Relaxed structures from a DFT study of a Si dangling bond (backed by three N) near the interface of Si3N4 on the polar faces of Al0.25Ga0.75N

They can include metastable forms and reference structures, such as a clean host or a free molecule. Learned potentials proposed many of the starting structures, and made any amorphous part.

A periodic cell (Al40Ga110H41N292Si100, charge +1), relaxed in HSE06:
583
Lattice="11.0371 11.4701 0 -11.9201 11.4701 0 -0.3003 -0.2072 23.7841" pbc="T T T"
H -4.183 10.313 0.017
H 7.298 10.311 0.019
N 0.039 6.633 0.532
N -1.724 12.677 0.468
N 9.755 12.67 0.467
N -0.402 18.108 0.525
N -2.306 4.41 0.674
N -2.75 15.886 0.678
N 0.75 3.524 0.833
N 2.122 8.902 0.845
N -0.917 9.684 0.825
N -7.174 11.078 0.768
N 4.302 11.079 0.77
N -4.931 13.453 0.794
N 6.548 13.452 0.795
N -8.091 14.185 0.829
N 3.388 14.189 0.829
N 0.307 14.997 0.832
N -5.835 16.498 0.766
N 5.648 16.499 0.762
N 1.682 20.374 0.847
N -1.357 21.154 0.83
N -3.173 7.375 0.917
N -6.235 8.044 0.913
N 5.242 8.044 0.917
N 1.193 11.89 0.95
N -3.618 18.843 0.926
N 3.099 5.808 0.957
N -4.008 10.422 1.004
N 7.47 10.421 1.006
N -10.285 11.887 0.952
N 2.657 17.279 0.952
Ga -3.181 13.968 1.248
Ga 8.298 13.972 1.244
Ga -1.339 7.861 1.334
Al -2.228 10.97 1.318
Al 9.251 10.973 1.323
Ga -1.781 19.334 1.34
Al 0.405 1.68 1.355
Ga -0.528 4.874 1.394
Ga -3.644 5.576 1.442
Ga 1.787 7.053 1.375
Al 0.837 10.193 1.422
Ga -5.382 11.746 1.422
Ga 6.097 11.747 1.424
Ga -8.559 12.364 1.437
Ga 2.918 12.368 1.437
Al -0.037 13.15 1.356
Ga -6.236 14.659 1.401
Ga 5.246 14.663 1.397
Ga -0.969 16.344 1.396
Ga 1.35 18.525 1.377
Al 0.398 21.664 1.428
Ga 2.577 4.098 1.458
Al 4.758 6.272 1.46
Ga -4.491 8.632 1.545
Ga -7.576 9.332 1.498
Ga 3.897 9.332 1.498
Ga 2.139 15.57 1.458
Ga -4.093 17.044 1.451
Al 4.321 17.741 1.452
Ga 6.983 8.635 1.553
N -2.688 2.517 3.25
N -2.252 10.94 3.234
N 9.226 10.939 3.236
N 0.357 1.757 3.27
N -0.516 4.848 3.305
N -1.377 7.843 3.292
N 0.861 10.079 3.328
N -0.085 13.229 3.27
N -3.129 13.988 3.251
N -0.958 16.32 3.306
N -1.819 19.313 3.294
N 0.419 21.548 3.332
N 2.574 4.056 3.403
N -3.653 5.549 3.364
N 4.824 6.33 3.376
N 1.732 7.114 3.37
N -7.581 9.323 3.421
N 3.897 9.323 3.421
N -5.394 11.677 3.368
N 6.085 11.676 3.369
N -8.427 12.426 3.381
N 3.051 12.427 3.381
N -6.26 14.793 3.356
N 5.219 14.793 3.354
N 2.132 15.527 3.402
N -4.097 17.018 3.369
N 4.383 17.8 3.372
N 1.29 18.584 3.369
N -4.531 8.615 3.451
N 6.947 8.615 3.456
Ga -2.277 4.288 3.95
Al 3.039 5.83 3.923
Ga -0.932 9.649 3.931
Ga -10.234 11.919 3.919
Ga 1.244 11.919 3.918
Ga -1.822 12.713 3.941
Ga 9.656 12.715 3.942
Ga -4.924 13.484 3.93
Ga 6.556 13.485 3.928
Al 2.6 17.301 3.922
Ga -1.374 21.12 3.934
Ga 0.801 3.522 3.964
Ga -0.034 6.609 3.992
Ga -3.148 7.343 3.978
Al -6.263 8.079 4.014
Al 5.213 8.08 4.018
Al 2.137 8.855 3.998
Ga -4.026 10.436 3.97
Ga 7.452 10.437 3.973
Ga -7.134 11.145 4.035
Ga 4.343 11.145 4.035
Ga -8.019 14.226 3.989
Ga 3.461 14.227 3.988
Ga 0.361 14.992 3.965
Ga -2.718 15.758 3.953
Al -5.835 16.526 3.978
Al 5.646 16.527 3.973
Ga -0.475 18.08 3.994
Ga -3.591 18.813 3.982
Al 1.697 20.326 3.999
N 2.998 5.843 5.848
N 2.557 17.313 5.847
N -1.382 1.227 5.893
N 0.774 3.544 5.918
N -2.227 4.299 5.899
N -0.032 6.558 5.941
N -3.143 7.36 5.912
N -6.286 8.129 5.892
N 5.192 8.129 5.895
N -9.314 8.852 5.898
N 2.164 8.852 5.898
N -0.943 9.651 5.881
N -4.056 10.455 5.92
N 7.423 10.455 5.923
N -10.226 11.931 5.891
N 1.252 11.931 5.89
N -1.823 12.698 5.893
N -4.932 13.428 5.9
N 6.547 13.428 5.899
N -8.026 14.22 5.93
N 3.453 14.221 5.928
N 0.333 15.015 5.918
N -2.668 15.77 5.901
N -5.814 16.512 5.861
N 5.666 16.513 5.857
N -0.473 18.029 5.942
N -3.585 18.83 5.916
N -1.385 21.121 5.883
N -7.11 11.13 5.985
N 4.368 11.129 5.985
Ga -2.717 2.499 6.512
Ga 2.568 4.051 6.521
Al -0.496 4.801 6.522
Ga -3.605 5.557 6.496
Ga -6.704 6.32 6.514
Ga 4.772 6.319 6.516
Al 1.721 7.093 6.491
Ga -1.366 7.873 6.533
Ga -4.502 8.644 6.503
Ga 6.975 8.644 6.506
Al -7.583 9.364 6.522
Al 3.894 9.364 6.524
Ga -10.647 10.147 6.547
Ga 0.832 10.146 6.547
Ga -2.267 10.916 6.542
Ga 9.211 10.917 6.543
Al -5.372 11.683 6.531
Al 6.106 11.683 6.531
Ga -3.158 13.968 6.513
Ga -6.252 14.728 6.533
Ga 5.227 14.729 6.531
Ga 2.128 15.522 6.52
Al -0.937 16.271 6.523
Ga -4.047 17.027 6.499
Al 1.281 18.564 6.49
Ga -1.807 19.344 6.535
Ga 0.385 1.738 6.556
Ga -8.467 12.434 6.563
Ga 3.011 12.434 6.562
Ga -0.056 13.207 6.556
N -0.487 4.789 8.418
N -3.651 5.552 8.432
N 1.726 7.094 8.381
N -4.532 8.625 8.447
N -7.555 9.328 8.412
N 3.923 9.327 8.414
N -5.382 11.685 8.435
N 6.096 11.685 8.435
N -0.929 16.259 8.419
N -4.093 17.022 8.434
N 1.285 18.564 8.38
N 0.417 1.699 8.527
N -2.721 2.501 8.454
N 2.611 4.006 8.482
N -6.651 6.314 8.473
N 4.826 6.314 8.476
N -1.373 7.909 8.474
N 6.945 8.625 8.45
N -10.632 10.19 8.52
N 0.847 10.19 8.52
N -2.266 10.914 8.494
N 9.211 10.914 8.495
N -8.497 12.47 8.525
N 2.982 12.469 8.524
N -0.024 13.169 8.527
N -3.162 13.971 8.454
N -6.289 14.752 8.491
N 5.191 14.753 8.489
N 2.17 15.477 8.48
N -1.815 19.379 8.476
Ga -2.28 4.309 9.027
Al -5.371 5.032 9.048
Ga -0.039 6.601 9.024
Ga -3.165 7.358 9.014
Al -6.255 8.088 9.026
Al 5.222 8.087 9.028
Ga -2.721 15.778 9.027
Al -5.814 16.501 9.049
Ga -0.479 18.072 9.023
Ga -3.607 18.828 9.016
Ga -1.391 1.235 9.107
Ga 0.843 3.515 9.129
Ga 3.021 5.813 9.089
Ga -9.324 8.856 9.106
Ga 2.154 8.855 9.108
Ga -4.051 10.407 9.082
Ga 7.427 10.407 9.083
Ga -7.167 11.132 9.062
Ga 4.311 11.132 9.062
Ga -1.831 12.704 9.106
Ga -4.939 13.467 9.09
Ga 6.54 13.467 9.089
Al -8.023 14.227 9.101
Al 3.457 14.226 9.098
Ga 0.403 14.984 9.126
Ga 2.582 17.284 9.086
Ga -0.919 9.691 9.187
Al -10.202 11.923 9.165
Al 1.277 11.922 9.166
Ga -1.36 21.163 9.187
N -5.35 4.998 10.942
N -0.018 6.639 10.949
N -3.135 7.378 10.923
N -6.266 8.083 10.915
N 5.212 8.081 10.918
N -5.792 16.467 10.944
N -0.459 18.111 10.948
N -3.579 18.848 10.926
N -2.283 4.31 10.952
N 2.964 5.839 11.037
N -4.047 10.408 11.046
N 7.431 10.407 11.048
N -7.212 11.045 11.003
N 4.266 11.044 11.004
N -8.018 14.233 11.002
N 3.463 14.232 10.998
N -2.724 15.78 10.953
N 2.525 17.311 11.034
N -1.41 1.293 11.051
N 0.82 3.495 11.127
N -9.3 8.805 11.075
N 2.178 8.803 11.077
N -10.232 11.921 11.091
N 1.248 11.921 11.092
N -1.85 12.763 11.051
N -4.881 13.448 11.062
N 6.597 13.446 11.061
N 0.38 14.966 11.124
N -0.92 9.752 11.208
N -1.363 21.223 11.208
Ga -0.511 4.863 11.524
Ga -0.95 16.333 11.517
Al 0.353 1.708 11.645
Al -2.693 2.576 11.575
Ga -3.617 5.617 11.579
Ga -6.694 6.269 11.553
Ga 4.782 6.267 11.555
Ga -1.381 7.897 11.601
Ga -4.495 8.593 11.562
Ga 6.982 8.593 11.563
Al -7.551 9.262 11.596
Al 3.926 9.261 11.599
Ga -5.454 11.634 11.589
Ga 6.025 11.634 11.59
Al -0.086 13.179 11.643
Al -3.133 14.045 11.575
Ga -6.251 14.695 11.623
Ga 5.229 14.697 11.621
Ga -4.06 17.086 11.576
Ga -1.823 19.37 11.596
Al 1.668 7.069 11.674
Ga -2.346 11.024 11.746
Ga 9.132 11.025 11.748
Ga -8.442 12.435 11.701
Ga 3.038 12.435 11.7
Al 1.229 18.54 11.669
Ga 2.603 4.056 11.779
Ga 2.166 15.526 11.772
Ga -10.536 10.116 11.858
Ga 0.942 10.114 11.861
H 0.235 1.51 13.225
H -0.204 12.987 13.224
H -8.195 12.592 13.287
H 3.295 12.597 13.287
N -2.54 2.943 13.383
N -5.824 11.486 13.423
N 5.654 11.482 13.424
N -2.977 14.413 13.384
N -1.124 16.669 13.448
N -0.684 5.196 13.452
N -3.403 5.766 13.494
N -6.467 6.101 13.452
N 5.011 6.094 13.454
N 1.388 7.151 13.549
N -1.491 7.81 13.495
N -4.502 8.276 13.451
N 6.974 8.272 13.455
N -3.844 17.234 13.495
N 0.948 18.624 13.545
N -1.935 19.282 13.493
N -7.424 8.685 13.552
N 4.054 8.679 13.558
N 2.517 15.743 13.65
N 2.948 4.275 13.66
N -6.35 14.603 13.731
N 5.134 14.604 13.727
N -9.909 9.829 13.814
N 1.574 9.829 13.816
N -2.9 11.473 13.807
N 8.576 11.474 13.809
H -0.02 4.532 13.874
Si -2.329 4.563 13.927
H -7.216 9.618 13.94
H 4.262 9.613 13.944
H -5.379 14.857 13.944
H 6.105 14.852 13.94
Si -2.767 16.033 13.922
H -0.456 16.005 13.865
Si -3.087 7.407 14.004
Si -5.992 7.611 14.037
Si 5.483 7.604 14.038
Si -3.53 18.874 13.996
Si -0.22 6.836 14.112
Si -0.659 18.309 14.098
Si -7.37 16.113 14.213
Si 4.117 16.117 14.208
H 0.449 2.652 14.303
Si 2.378 8.342 14.312
H 0.015 14.12 14.291
Si 1.94 19.817 14.309
H -2.162 10.978 14.355
H 9.316 10.982 14.358
Si -6.314 12.818 14.445
Si 5.16 12.817 14.443
Si -4.523 11.19 14.485
Si 6.955 11.194 14.488
Si -3.08 13.191 14.563
Si 8.395 13.196 14.567
N 0.554 3.388 15.011
N 0.121 14.858 14.998
Si 2.171 3.906 15.124
Si -10.582 10.604 15.107
Si 0.898 10.602 15.108
N -4.659 12.857 15.147
N 6.815 12.856 15.15
Si 1.743 15.37 15.11
N -10.397 12.275 15.378
N 1.084 12.275 15.377
N -0.805 10.651 15.531
N -1.248 22.12 15.535
N -2.277 4.316 15.595
N -2.708 15.792 15.593
N -3.019 7.853 15.712
N -8.555 14.215 15.708
N 2.93 14.21 15.703
N -3.461 19.322 15.712
N -1.382 1.838 15.769
N 5.688 7.642 15.755
N -5.793 7.654 15.751
N -4.892 10.18 15.787
N 6.586 10.179 15.791
N -7.262 11.946 15.768
N 4.214 11.939 15.767
N -1.818 13.312 15.765
N -0.389 6.788 15.866
N -7.215 16.302 15.949
N 4.267 16.3 15.943
N -0.829 18.264 15.86
Si -0.864 3.46 16.023
N -8.674 8.05 16.005
N 2.804 8.045 16.01
Si -1.295 14.93 16.005
Si -0.098 0.811 16.131
Si -0.538 12.278 16.13
Si 2.581 12.65 16.14
Si -8.898 12.652 16.14
H -2.44 5.107 16.201
H -2.866 16.586 16.195
N 1.517 16.726 16.235
N 1.946 5.254 16.258
Si -4.447 8.589 16.287
Si 7.025 8.589 16.276
Si -1.677 7.581 16.745
Si -7.107 7.933 16.742
Si 4.368 7.931 16.743
N -10.194 10.026 16.749
N 1.283 10.026 16.75
Si -2.104 19.078 16.722
Si -6.21 10.87 16.77
Si 5.259 10.868 16.77
Si -7.391 14.812 16.84
Si 4.092 14.811 16.837
H -5.515 13.519 16.919
H 5.966 13.519 16.918
Si 0.487 5.752 17.005
Si 3.008 16.865 17.045
Si 0.072 17.231 16.977
Si 3.442 5.393 17.054
Si -0.369 10.2 17.149
Si -0.802 21.677 17.151
Si -8.964 9.169 17.437
Si 2.504 9.162 17.446
N -7.236 9.579 17.374
N 4.243 9.574 17.38
N -0.838 15.698 17.447
N -0.414 4.215 17.466
N -6.232 13.833 17.578
N 5.244 13.823 17.577
H -4.674 6.054 17.695
N -1.183 8.916 17.787
N -9.335 12.829 17.785
N 2.147 12.831 17.786
N -1.616 20.384 17.788
N -0.148 0.315 17.862
N -2.081 6.432 17.942
N -0.59 11.788 17.857
N -2.511 17.914 17.927
N 3.607 18.175 17.948
N 4.076 6.698 17.951
N 7.077 8.737 18.006
N -4.401 8.772 18.003
N -5.082 11.595 18.03
N 6.396 11.584 18.027
N 3.497 4.008 18.064
N 3.052 15.479 18.053
H -9.892 12.092 18.188
H 1.591 12.095 18.191
N 0.599 6.749 18.44
N 0.197 18.231 18.412
H -3.158 13.634 18.495
H 8.312 13.615 18.491
Si -3.552 5.995 18.648
Si -4.118 10.364 18.727
Si 7.364 10.36 18.722
Si -9.256 14.203 18.791
Si 2.227 14.207 18.79
Si -1.422 3.895 18.901
Si -1.78 15.342 18.886
Si -3.741 17.522 18.929
N -1.834 2.212 18.974
Si -6.026 12.748 19.003
Si 5.463 12.752 19.005
N -2.26 13.692 18.967
N -3.128 4.431 19.194
Si -0.917 6.517 19.226
N 2.104 8.849 19.185
N -9.365 8.854 19.181
N -3.562 15.915 19.227
Si -1.271 18.011 19.238
Si -1.118 0.693 19.275
N 8.969 10.673 19.344
Si -1.556 12.152 19.273
N -2.509 10.678 19.35
Si -1.378 9.299 19.484
Si -1.822 20.779 19.48
Si -4.977 8.129 19.566
Si 6.452 8.16 19.562
Si 4.251 6.285 19.673
Si 3.847 17.748 19.665
N 1.294 3.032 19.823
Si 1.591 7.271 19.789
N -6.947 11.408 19.808
N 4.527 11.417 19.806
N 0.841 14.511 19.812
Si 1.197 18.743 19.776
N -0.554 4.981 19.93
N -0.972 16.464 19.921
N -8.116 13.763 19.975
N 3.352 13.781 19.99
N -6.504 16.383 20.025
N 4.983 16.376 20.021
N 2.555 5.867 20.123
N -3.984 6.863 20.099
N -6.585 7.926 20.116
N 4.867 7.938 20.126
N 2.13 17.33 20.128
N -2.063 19.237 20.147
N -1.586 7.778 20.169
N -4.844 9.758 20.167
N 6.631 9.766 20.165
N -5.535 13.962 20.216
N 5.947 13.955 20.221
N -4.486 18.363 20.153
Si -4.375 4.053 20.292
Si -4.853 15.525 20.312
N -0.034 9.896 20.434
Si -9.762 10.066 20.424
Si 1.708 10.07 20.42
N -9.792 11.788 20.357
N 1.689 11.797 20.355
N -0.478 21.345 20.443
Si 1.114 4.659 20.467
Si 0.708 16.134 20.477
Si -6.696 9.743 20.65
Si -7.049 14.841 20.609
Si 4.449 14.842 20.612
Si 4.757 9.763 20.655
Si -8.157 12.201 20.653
Si 3.32 12.215 20.653
Si 1.121 1.601 20.904
Si 0.679 13.076 20.903
N -0.496 0.931 20.994
H -0.393 10.703 20.956
N -0.94 12.416 20.993
H -0.835 22.163 20.955
Si -2.79 7.376 21.319
H -0.285 19.698 21.321
N 0.691 7.367 21.4
H 0.142 8.224 21.35
N 0.232 18.82 21.355
Si -3.206 18.883 21.38
N -8.343 9.889 21.516
N 3.129 9.901 21.519
Si -4.22 10.093 21.765
Si 7.243 10.127 21.765
N -4.133 4.32 22.03
N -3.552 11.751 22.018
N 7.92 11.767 22.01
N -4.581 15.805 22.034
N 0.769 4.83 22.18
N -1.937 6.031 22.211
N -3.282 8.745 22.171
N 8.201 8.783 22.177
N -5.952 10.151 22.25
N 5.521 10.163 22.246
N 0.327 16.303 22.18
N -2.381 17.511 22.208
H 7.117 12.324 22.32
N -7.858 12.411 22.328
N 3.619 12.419 22.329
N -7.423 15.117 22.264
N 4.065 15.121 22.266
Si -1.671 1.261 22.38
N 1.661 2.297 22.391
N -1.371 3.035 22.378
H -6.009 6.141 22.389
H 5.452 6.138 22.39
H -4.354 12.29 22.361
Si -2.116 12.727 22.379
N 1.221 13.778 22.386
N -1.819 14.514 22.376
Si -0.172 6.24 22.495
Si -0.605 17.712 22.498
Si -2.524 4.407 22.687
Si -2.971 15.873 22.698
Si -7.429 10.829 22.805
Si 4.041 10.839 22.81
Si -6.173 16.221 22.802
Si 5.323 16.222 22.793
Si 0.365 3.351 22.896
Si -8.508 13.88 22.896
Si 2.978 13.891 22.894
Si -0.078 14.822 22.896
H 1.889 8.682 23.609
H -1.264 9.459 23.587
H 1.455 20.163 23.612
H -1.696 20.938 23.592
H -3.528 7.33 23.693
H -6.505 7.889 23.679
H 4.969 7.885 23.682
H -3.984 18.786 23.703
